Relaxed structures: SrFI on HfNI

In the stack, the two sheets are strained by up to about 3% to share a cell.

The stack (F16Hf24I40N24Sr16), relaxed in r2SCAN+rVV10:
120
Lattice="9.5867 0 0 2.3427 14.7822 0 0 0 30.7456" pbc="T T F"
I 5.454 0.827 7.003
I 8.845 2.058 7.003
I 2.649 3.289 7.003
I 6.04 4.522 7.003
I 9.431 5.753 7.002
I 3.235 6.985 7.002
I 6.626 8.217 7.002
I 10.016 9.449 7.002
I 3.821 10.681 7.002
I 7.211 11.913 7.002
I 10.602 13.145 7.002
I 4.407 14.376 7.002
Hf 9.586 0.003 9.195
Hf 3.39 1.235 9.196
Hf 6.781 2.467 9.197
Hf 10.171 3.699 9.196
Hf 3.975 4.931 9.196
Hf 7.366 6.163 9.195
Hf 10.756 7.395 9.195
Hf 4.561 8.626 9.196
Hf 7.952 9.858 9.196
Hf 11.343 11.089 9.195
Hf 5.147 12.322 9.195
Hf 8.537 13.554 9.196
N 7.512 0.435 9.595
N 1.316 1.666 9.595
N 4.707 2.897 9.596
N 8.097 4.13 9.595
N 1.9 5.361 9.594
N 5.291 6.593 9.594
N 8.682 7.825 9.593
N 2.487 9.057 9.593
N 5.878 10.289 9.594
N 9.268 11.522 9.594
N 3.071 12.754 9.594
N 6.463 13.985 9.595
N 3.4 1.21 11.327
N 6.793 2.44 11.328
N 0.596 3.67 11.327
N 3.985 4.903 11.325
N 7.377 6.136 11.323
N 1.181 7.369 11.322
N 4.572 8.6 11.324
N 7.965 9.829 11.324
N 1.768 11.061 11.323
N 5.157 12.296 11.323
N 8.549 13.53 11.324
N 2.353 14.762 11.325
Hf 7.523 0.407 11.724
Hf 1.326 1.639 11.725
Hf 4.717 2.873 11.725
Hf 8.108 4.105 11.724
Hf 1.911 5.336 11.723
Hf 5.303 6.568 11.723
Hf 8.694 7.799 11.723
Hf 2.498 9.03 11.722
Hf 5.889 10.263 11.722
Hf 9.281 11.494 11.722
Hf 3.084 12.725 11.722
Hf 6.475 13.957 11.724
I 5.457 0.814 13.931
I 8.849 2.048 13.935
I 2.653 3.282 13.929
I 6.043 4.519 13.917
I 9.43 5.751 13.906
I 3.231 6.978 13.908
I 6.624 8.207 13.919
I 10.021 9.44 13.923
I 3.831 10.672 13.913
I 7.222 11.901 13.901
I 10.609 13.128 13.902
I 4.409 14.36 13.918
I 2.254 1.099 17.746
I 6.142 2.938 17.746
I 8.223 8.484 17.745
I 2.513 10.332 17.749
I 10.034 4.783 17.754
I 4.341 6.635 17.752
I 6.398 12.183 17.76
I 10.293 14.036 17.757
Sr 5.103 0.171 19.395
Sr 8.991 2.018 19.394
Sr 3.293 3.865 19.395
Sr 7.18 5.712 19.395
Sr 1.481 7.561 19.395
Sr 5.369 9.408 19.396
Sr 9.257 11.257 19.396
Sr 3.558 13.105 19.395
F 7.047 1.094 20.736
F 1.348 2.939 20.736
F 5.237 4.788 20.736
F 9.125 6.638 20.734
F 3.425 8.484 20.735
F 7.313 10.33 20.734
F 11.201 12.179 20.735
F 5.503 14.029 20.735
F 0.31 0.167 20.757
F 4.197 2.017 20.757
F 8.085 3.865 20.755
F 2.388 5.712 20.757
F 6.276 7.559 20.756
F 10.161 9.408 20.757
F 4.462 11.256 20.756
F 8.352 13.103 20.757
Sr 2.254 1.094 22.097
Sr 6.142 2.942 22.097
Sr 10.03 4.789 22.096
Sr 4.331 6.637 22.097
Sr 8.219 8.485 22.097
Sr 2.52 10.333 22.097
Sr 6.407 12.18 22.096
Sr 10.295 14.029 22.097
I 5.103 0.17 23.746
I 8.992 2.018 23.746
I 3.292 3.866 23.745
I 7.18 5.713 23.745
I 1.482 7.561 23.745
I 5.37 9.409 23.745
I 9.257 11.257 23.745
I 3.558 13.104 23.745
